Relaxed point defects in YAl3N4 (Cm)

Each is one defect in a periodic cell, named by the atoms that it adds and removes. Nearby atoms may have rearranged, and its site needn't be the most stable one. Unless it was free, the lattice is the bulk crystal's, which may come from another functional.

One interstitial Cu atom (Al24CuN32Y8), relaxed in LDA with the lattice free:
65
Lattice="2.6583 -6.4943 -4.9807 -2.7573 -6.5074 4.9435 -17.4584 -0.1054 9.7893" pbc="T T T"
Al 1.287 -8.161 -2.546
Al 1.233 -4.912 -2.507
N -2.224 -6.598 -1.238
Al -2.922 -8.278 -0.533
Al -2.762 -4.877 -0.444
Y -0.248 -6.494 -0.071
Y -0.167 -3.342 -0.048
N -5.875 -6.498 1.179
N -3.206 -11.398 1.407
N -3.123 -8.126 1.407
N -3.193 -4.884 1.425
N -3.11 -1.633 1.461
Al -4.032 -9.734 1.899
Al -4.172 -6.507 1.989
Al -4.168 -3.261 1.999
Al -7.367 -6.511 2.323
Al -1.337 -4.913 2.342
Al -1.385 -8.144 2.397
Al -6.488 -9.595 2.759
N -7.118 -11.346 3.318
N -7.225 -4.889 3.324
N -7.139 -8.023 3.433
N -7.169 -1.699 3.378
N -4.874 -9.651 3.748
N -10.826 -8.275 3.735
N -10.738 -5.022 3.789
N -4.649 -6.467 3.852
N -4.658 -3.297 3.857
Al -11.733 -6.618 4.25
Al -5.573 -4.89 4.337
Al -5.568 -7.959 4.495
Y -8.854 -11.385 4.757
Y -8.871 -8.134 4.763
Y -8.844 -1.617 4.784
Y -8.809 -4.858 4.855
N -8.628 -9.762 6.127
N -14.754 -8.335 6.1
N -12.381 -6.641 6.059
N -8.466 -6.532 6.095
N -14.868 -5.032 6.123
N -12.352 -3.437 6.053
N -8.373 -3.191 6.118
N -11.922 -9.863 6.31
Al -13.028 -8.273 6.817
Al -12.968 -1.751 6.849
Al -12.906 -11.523 6.876
Al -6.792 -6.528 6.877
Al -13.213 -5.123 6.859
Cu -10.99 -4.274 6.948
Al -10.136 -9.788 7.252
Al -9.324 -6.58 7.673
N -16.057 -9.922 8.114
N -16.078 -6.657 8.275
N -16.035 -3.362 8.251
N -13.557 -8.283 8.702
N -13.533 -5.047 8.759
Al -14.469 -9.919 9.139
Al -14.441 -6.662 9.285
Al -14.398 -3.379 9.269
Y -17.49 -9.896 9.76
Y -17.382 -0.169 9.781
N -17.417 -8.214 11.041
N -17.223 -5.041 11.09
N -14.576 -6.671 11.308
N -18.711 -6.615 13.076
